Relaxed structures from a DFT study of trimethyl(pyrrolidino)silane adsorbed on Si0.5Ge0.5(100)-(2×1), with one H on each dimer atom

They can include metastable forms and reference structures, such as a clean host or a free molecule. Learned potentials proposed many of the starting structures, and made any amorphous part.

A slab (C7Ge28H41NSi29), relaxed in r2SCAN+rVV10 with the first 32 atoms held:
106
Lattice="11.0667 0 0 0 11.0667 0 0 0 35" pbc="T T F"
H 3.598 0.842 5.015
H 9.121 0.841 5.006
H 4.704 1.916 5.021
H 10.257 1.954 5.036
H 0.807 3.582 5.037
H 6.372 3.599 5.017
H 1.93 4.685 5.029
H 7.483 4.721 5.046
H 9.133 6.326 5.044
H 3.584 6.371 5
H 4.724 7.489 5.036
H 10.237 7.505 5.044
H 0.831 9.102 5.049
H 6.342 9.119 5.042
H 1.928 10.234 5.017
H 7.467 10.225 5.018
Ge 2.767 0 5.959
Ge 8.3 0 5.959
Si 0 2.767 5.959
Ge 5.533 2.767 5.959
Ge 2.767 5.533 5.959
Si 8.3 5.533 5.959
Si 0 8.3 5.959
Si 5.533 8.3 5.959
Si 1.383 1.383 7.343
Ge 6.917 1.383 7.343
Si 4.15 4.15 7.343
Ge 9.683 4.15 7.343
Si 1.383 6.917 7.343
Si 6.917 6.917 7.343
Ge 4.15 9.683 7.343
Ge 9.683 9.683 7.343
Si 2.724 2.808 8.676
Si 0.05 5.513 8.704
Ge 5.532 5.535 8.719
Ge 2.754 8.276 8.74
Si 8.259 8.302 8.69
Si 5.55 11.047 8.715
Ge 11.064 0.046 8.758
Ge 8.332 2.741 8.786
Ge 4.118 1.385 9.985
Ge 9.666 6.9 9.991
Si 1.368 4.13 10.138
Si 6.933 4.166 10.057
Si 1.395 9.7 10.051
Si 9.717 1.401 10.227
Ge 4.16 6.915 10.221
Ge 6.906 9.666 10.169
Si 2.767 11.054 11.348
Ge 5.532 2.783 11.363
Si 8.279 5.541 11.359
Ge 11.056 8.327 11.364
Si 0.037 2.765 11.581
Ge 2.73 5.491 11.624
Si 5.535 8.301 11.636
Ge 8.343 11.062 11.63
Si 1.465 1.286 12.813
Si 6.983 6.835 12.842
Si 4.081 9.773 12.828
Ge 6.833 1.445 12.919
Ge 9.631 4.237 12.857
Ge 1.289 6.992 12.935
Si 9.782 9.615 12.909
Ge 4.221 4.067 12.96
Si 5.003 0.455 14.087
Si 6.064 5.074 14.119
Si 10.511 6.066 14.124
Ge 8.788 7.793 14.109
Ge 2.268 8.887 14.127
Si 0.51 10.6 14.069
Ge 3.253 2.162 14.155
Ge 7.776 3.321 14.165
H 5.39 0.026 15.463
H 5.734 5.491 15.514
H 10.828 5.689 15.528
H 8.368 8.159 15.542
H 0.169 11.019 15.464
H 2.806 2.461 15.6
H 8.18 2.97 15.608
H 2.675 8.566 15.575
H 2.551 5.069 15.672
H 0.235 3.059 16.355
H 4.765 2.996 16.709
C 2.534 5.426 16.706
H 1.906 6.32 16.738
H 3.55 5.733 16.967
H 3.944 0.277 17.142
C 0.216 3.465 17.37
H 10.525 4.251 17.402
H 1.786 1.053 17.82
C 4.45 2.931 17.766
N 2.995 2.795 17.865
Si 1.89 4.124 17.882
H 5.973 1.37 17.987
H 10.952 2.669 18.043
C 3.903 0.639 18.172
H 4.819 3.837 18.261
C 2.638 1.466 18.371
C 5.011 1.663 18.412
H 3.954 10.843 18.837
H 2.362 1.491 19.437
H 5.148 1.818 19.486
C 1.742 4.883 19.591
H 1.036 5.718 19.599
H 2.706 5.263 19.939
H 1.392 4.149 20.321

A slab (C7Ge28H41NSi29), relaxed in r2SCAN+rVV10 with the first 32 atoms held:
106
Lattice="11.0667 0 0 0 11.0667 0 0 0 35" pbc="T T F"
H 3.598 0.842 5.015
H 9.121 0.841 5.006
H 4.704 1.916 5.021
H 10.257 1.954 5.036
H 0.807 3.582 5.037
H 6.372 3.599 5.017
H 1.93 4.685 5.029
H 7.483 4.721 5.046
H 9.133 6.326 5.044
H 3.584 6.371 5
H 4.724 7.489 5.036
H 10.237 7.505 5.044
H 0.831 9.102 5.049
H 6.342 9.119 5.042
H 1.928 10.234 5.017
H 7.467 10.225 5.018
Ge 2.767 0 5.959
Ge 8.3 0 5.959
Si 0 2.767 5.959
Ge 5.533 2.767 5.959
Ge 2.767 5.533 5.959
Si 8.3 5.533 5.959
Si 0 8.3 5.959
Si 5.533 8.3 5.959
Si 1.383 1.383 7.343
Ge 6.917 1.383 7.343
Si 4.15 4.15 7.343
Ge 9.683 4.15 7.343
Si 1.383 6.917 7.343
Si 6.917 6.917 7.343
Ge 4.15 9.683 7.343
Ge 9.683 9.683 7.343
Si 2.722 2.807 8.673
Si 0.05 5.513 8.702
Ge 5.534 5.533 8.721
Ge 2.752 8.279 8.743
Si 8.259 8.303 8.688
Si 5.55 11.047 8.713
Ge 11.064 0.046 8.761
Ge 8.333 2.739 8.788
Ge 4.115 1.384 9.979
Ge 9.667 6.899 9.986
Si 1.363 4.126 10.135
Si 6.934 4.163 10.06
Si 1.394 9.702 10.059
Si 9.717 1.398 10.233
Ge 4.162 6.919 10.221
Ge 6.91 9.67 10.167
Ge 5.529 2.776 11.358
Si 8.287 5.54 11.356
Ge 11.049 8.326 11.367
Si 2.771 11.059 11.354
Si 0.035 2.765 11.588
Ge 2.725 5.49 11.611
Si 5.541 8.309 11.633
Ge 8.341 11.06 11.64
Si 1.466 1.29 12.824
Si 6.997 6.845 12.829
Si 4.087 9.776 12.831
Ge 6.826 1.446 12.924
Ge 4.222 4.078 12.943
Ge 9.627 4.233 12.865
Ge 1.283 6.981 12.925
Si 9.781 9.61 12.923
Si 5 0.456 14.106
Si 6.066 5.089 14.09
Si 10.523 6.049 14.141
Ge 8.796 7.78 14.126
Ge 2.275 8.868 14.112
Si 0.527 10.585 14.064
Ge 3.265 2.179 14.151
Ge 7.761 3.324 14.166
H 5.355 0.027 15.493
H 5.72 5.539 15.472
H 10.865 5.66 15.541
H 0.217 10.99 15.464
H 2.842 2.521 15.589
H 8.096 2.941 15.62
H 8.358 8.142 15.554
H 2.672 8.533 15.561
H 8.527 0.192 16.027
H 10.546 2.585 15.955
H 5.564 3.72 16.862
C 10.742 2.462 17.024
C 8.81 0.027 17.071
H 0.596 1.881 17.128
H 9.621 10.363 17.085
H 6.326 1.48 17.217
H 8.262 4.651 17.151
H 10.934 3.454 17.441
H 7.954 10.641 17.579
Si 9.323 1.621 17.905
N 7.954 2.675 17.868
C 5.729 3.464 17.912
C 6.574 2.198 18.005
C 8.02 4.122 18.088
H 6.359 5.536 18.309
H 4.754 3.358 18.39
C 6.622 4.511 18.573
H 8.793 4.395 18.816
H 6.405 1.697 18.972
H 10.72 0.557 19.674
C 9.864 1.237 19.659
H 6.563 4.415 19.661
H 9.058 0.764 20.227
H 10.155 2.145 20.194

A slab (C7Ge28H41NSi29), relaxed in r2SCAN+rVV10 with the first 32 atoms held:
106
Lattice="11.0667 0 0 0 11.0667 0 0 0 35" pbc="T T F"
H 3.598 0.842 5.015
H 9.121 0.841 5.006
H 4.704 1.916 5.021
H 10.257 1.954 5.036
H 0.807 3.582 5.037
H 6.372 3.599 5.017
H 1.93 4.685 5.029
H 7.483 4.721 5.046
H 9.133 6.326 5.044
H 3.584 6.371 5
H 4.724 7.489 5.036
H 10.237 7.505 5.044
H 0.831 9.102 5.049
H 6.342 9.119 5.042
H 1.928 10.234 5.017
H 7.467 10.225 5.018
Ge 2.767 0 5.959
Ge 8.3 0 5.959
Si 0 2.767 5.959
Ge 5.533 2.767 5.959
Ge 2.767 5.533 5.959
Si 8.3 5.533 5.959
Si 0 8.3 5.959
Si 5.533 8.3 5.959
Si 1.383 1.383 7.343
Ge 6.917 1.383 7.343
Si 4.15 4.15 7.343
Ge 9.683 4.15 7.343
Si 1.383 6.917 7.343
Si 6.917 6.917 7.343
Ge 4.15 9.683 7.343
Ge 9.683 9.683 7.343
Si 2.724 2.807 8.675
Si 0.047 5.515 8.701
Ge 5.534 5.532 8.722
Ge 2.754 8.278 8.741
Si 8.258 8.305 8.69
Si 5.551 11.045 8.712
Ge 11.062 0.045 8.761
Ge 8.332 2.74 8.787
Ge 4.121 1.381 9.98
Ge 9.664 6.901 9.989
Si 1.361 4.129 10.131
Si 6.934 4.162 10.061
Si 1.394 9.7 10.054
Si 9.711 1.395 10.232
Ge 4.165 6.922 10.22
Ge 6.907 9.671 10.173
Si 2.77 11.056 11.348
Ge 5.541 2.764 11.363
Si 8.277 5.546 11.358
Ge 11.053 8.326 11.365
Si 0.029 2.765 11.577
Ge 2.724 5.495 11.604
Si 5.539 8.31 11.642
Ge 8.34 11.059 11.649
Si 1.456 1.287 12.807
Si 6.992 6.847 12.847
Si 4.078 9.777 12.835
Ge 4.217 4.071 12.921
Ge 9.626 4.238 12.851
Ge 1.288 6.986 12.927
Si 9.779 9.6 12.921
Ge 6.827 1.438 12.954
Si 4.979 0.459 14.113
Ge 3.248 2.184 14.134
Si 6.039 5.085 14.088
Si 10.524 6.048 14.129
Ge 8.802 7.775 14.137
Ge 2.265 8.878 14.125
Si 0.513 10.597 14.063
Ge 7.761 3.345 14.166
H 0.187 11.038 15.449
H 5.296 0.037 15.509
H 5.645 5.49 15.468
H 10.868 5.647 15.526
H 2.818 2.533 15.569
H 8.162 3.039 15.617
H 8.429 8.124 15.59
H 2.667 8.543 15.572
H 8.457 10.668 15.637
H 6.297 8.533 16.415
C 8.377 0.043 16.635
H 9.02 0.927 16.66
H 7.348 0.387 16.765
H 7.294 5.925 16.918
H 10.843 8.84 16.928
H 5.069 6.792 17.518
C 6.459 8.486 17.504
N 7.892 8.486 17.818
H 9.257 6.866 17.911
H 5.939 9.346 17.942
C 10.645 9.373 17.861
H 0.249 10.235 17.899
C 7.161 6.25 17.953
Si 8.857 9.908 17.984
C 5.94 7.16 18.062
C 8.303 7.181 18.344
H 7.102 5.361 18.583
H 10.916 8.711 18.688
H 5.659 7.28 19.112
H 8.424 7.196 19.439
C 8.592 10.759 19.635
H 9.208 0.592 19.724
H 7.55 11.062 19.761
H 8.848 10.1 20.468

A slab (C7Ge28H41NSi29), relaxed in r2SCAN+rVV10 with the first 32 atoms held:
106
Lattice="11.0667 0 0 0 11.0667 0 0 0 35" pbc="T T F"
H 3.598 0.842 5.015
H 9.121 0.841 5.006
H 4.704 1.916 5.021
H 10.257 1.954 5.036
H 0.807 3.582 5.037
H 6.372 3.599 5.017
H 1.93 4.685 5.029
H 7.483 4.721 5.046
H 9.133 6.326 5.044
H 3.584 6.371 5
H 4.724 7.489 5.036
H 10.237 7.505 5.044
H 0.831 9.102 5.049
H 6.342 9.119 5.042
H 1.928 10.234 5.017
H 7.467 10.225 5.018
Ge 2.767 0 5.959
Ge 8.3 0 5.959
Si 0 2.767 5.959
Ge 5.533 2.767 5.959
Ge 2.767 5.533 5.959
Si 8.3 5.533 5.959
Si 0 8.3 5.959
Si 5.533 8.3 5.959
Si 1.383 1.383 7.343
Ge 6.917 1.383 7.343
Si 4.15 4.15 7.343
Ge 9.683 4.15 7.343
Si 1.383 6.917 7.343
Si 6.917 6.917 7.343
Ge 4.15 9.683 7.343
Ge 9.683 9.683 7.343
Si 2.724 2.807 8.676
Si 0.05 5.513 8.704
Ge 5.532 5.533 8.719
Ge 2.752 8.279 8.741
Si 8.259 8.303 8.69
Si 5.549 11.047 8.715
Ge 11.063 0.046 8.759
Ge 8.335 2.74 8.785
Ge 4.117 1.384 9.986
Ge 9.666 6.9 9.991
Si 1.365 4.128 10.139
Si 6.936 4.162 10.054
Si 1.393 9.702 10.055
Si 9.718 1.4 10.23
Ge 4.159 6.917 10.218
Ge 6.907 9.667 10.17
Ge 5.542 2.774 11.36
Si 8.277 5.542 11.356
Ge 11.056 8.324 11.367
Si 2.761 11.06 11.354
Si 0.037 2.764 11.587
Ge 2.728 5.491 11.618
Si 5.533 8.303 11.634
Ge 8.344 11.061 11.634
Si 1.463 1.292 12.834
Si 6.983 6.838 12.839
Si 4.073 9.77 12.823
Ge 6.831 1.436 12.932
Ge 4.228 4.068 12.938
Ge 9.624 4.235 12.854
Ge 1.286 6.984 12.938
Si 9.784 9.613 12.912
Si 4.992 0.445 14.092
Si 6.058 5.077 14.109
Si 10.505 6.058 14.126
Ge 8.788 7.791 14.11
Ge 2.268 8.878 14.129
Si 0.512 10.594 14.079
Ge 3.27 2.178 14.152
Ge 7.769 3.323 14.168
H 5.71 5.5 15.499
H 10.809 5.668 15.53
H 8.365 8.155 15.543
H 0.166 11 15.475
H 5.345 11.057 15.469
H 2.914 2.572 15.597
H 8.175 2.984 15.612
H 2.68 8.547 15.573
H 0.474 2.987 15.978
H 2.519 5.364 16.027
H 5.428 1.826 16.842
C 0.28 3.125 17.046
H 10.435 3.719 17.144
C 2.245 5.537 17.073
H 1.445 6.28 17.089
H 2.711 0.912 17.169
H 4.704 4.073 17.245
H 0.075 2.14 17.473
H 3.11 5.979 17.574
C 5.282 2.069 17.898
N 3.068 2.882 17.878
Si 1.714 3.954 17.916
C 4.452 3.342 18.02
C 2.982 1.435 18.101
H 4.63 11.066 18.273
H 6.264 2.157 18.364
C 4.385 1.023 18.557
H 2.222 1.175 18.846
H 4.631 3.821 18.995
H 4.464 1.103 19.645
C 1.191 4.357 19.671
H 0.337 5.04 19.688
H 0.903 3.456 20.218
H 2.005 4.833 20.224
